Relaxed point defects in TaMgN2 (R-3m)

Each is one defect in a periodic cell, named by the atoms that it adds and removes. Nearby atoms may have rearranged, and its site needn't be the most stable one. Unless it was free, the lattice is the bulk crystal's, which may come from another functional.

One N vacancy (Mg25N49Ta25), relaxed in r2SCAN:
99
Lattice="-7.6108 -4.3941 5.1669 0 8.7882 5.1669 -7.6108 4.3941 -5.1669" pbc="T T T"
Ta -7.611 4.394 -5.147
Mg -9.169 3.494 -2.592
Mg -6.052 3.494 -2.592
Mg -7.611 6.194 -2.592
N -9.151 1.72 -1.266
N -6.07 1.72 -1.266
N -12.175 1.759 -1.257
N -3.047 1.759 -1.257
N -10.697 4.397 -1.266
N -4.525 4.397 -1.266
N -9.156 7.065 -1.266
N -6.066 7.065 -1.266
N -7.611 9.664 -1.257
Ta -12.206 0.033 0.001
Ta -9.11 0.018 0.004
Ta -6.112 0.018 0.004
Ta -3.015 0.033 0.001
Ta -13.686 2.595 0.001
Ta -1.536 2.595 0.001
Ta -10.578 2.681 -0.017
Ta -7.611 2.739 -0.035
Ta -4.644 2.681 -0.017
Ta -9.044 5.222 -0.035
Ta -6.178 5.222 -0.035
Ta -12.15 5.284 0.004
Ta -3.071 5.284 0.004
Ta -7.611 7.82 -0.017
Ta -10.651 7.881 0.004
Ta -4.571 7.881 0.004
Ta -9.09 10.555 0.001
Ta -6.132 10.555 0.001
N -10.651 0.886 1.231
N -7.611 0.87 1.238
N -4.57 0.886 1.231
N -12.169 3.515 1.231
N -3.052 3.515 1.231
N -10.663 6.156 1.238
N -4.559 6.156 1.238
N -9.129 8.781 1.231
N -6.093 8.781 1.231
N -13.696 0.881 1.3
N -1.525 0.881 1.3
N -9.163 3.498 1.32
N -6.058 3.498 1.32
N -7.611 6.187 1.32
N -7.611 11.421 1.3
Mg -10.642 -0.877 2.587
Mg -7.611 -0.883 2.587
Mg -4.58 -0.877 2.587
Mg -12.173 1.76 2.581
Mg -9.131 1.769 2.588
Mg -6.091 1.769 2.588
Mg -3.049 1.76 2.581
Mg -13.691 4.405 2.587
Mg -10.644 4.39 2.588
Mg -7.611 4.394 2.561
Mg -4.578 4.39 2.588
Mg -1.53 4.405 2.587
Mg -12.181 7.033 2.587
Mg -9.124 7.023 2.588
Mg -6.098 7.023 2.588
Mg -3.04 7.033 2.587
Mg -10.66 9.655 2.587
Mg -7.611 9.662 2.581
Mg -4.562 9.655 2.587
N -7.611 -2.617 3.914
N -9.127 0.009 3.933
N -6.095 0.009 3.933
N -10.676 2.625 3.941
N -7.611 2.607 3.897
N -4.546 2.625 3.941
N -12.167 5.274 3.933
N -9.159 5.288 3.897
N -6.063 5.288 3.897
N -3.055 5.274 3.933
N -13.682 7.9 3.914
N -10.651 7.9 3.933
N -7.611 7.933 3.941
N -4.571 7.9 3.933
N -1.539 7.9 3.914
Ta -7.611 0.868 5.173
Ta -9.054 3.561 5.178
Ta -6.168 3.561 5.178
Ta -7.611 6.061 5.178
Ta -10.665 6.157 5.173
Ta -4.557 6.157 5.173
N -7.611 -0.872 6.409
N -9.137 1.738 6.408
N -6.085 1.738 6.408
N -10.674 4.4 6.408
N -4.548 4.4 6.408
N -12.172 7.027 6.409
N -9.148 7.044 6.408
N -6.074 7.044 6.408
N -3.05 7.027 6.409
N -7.611 4.394 6.538
Mg -7.611 2.638 7.753
Mg -9.131 5.272 7.753
Mg -6.09 5.272 7.753
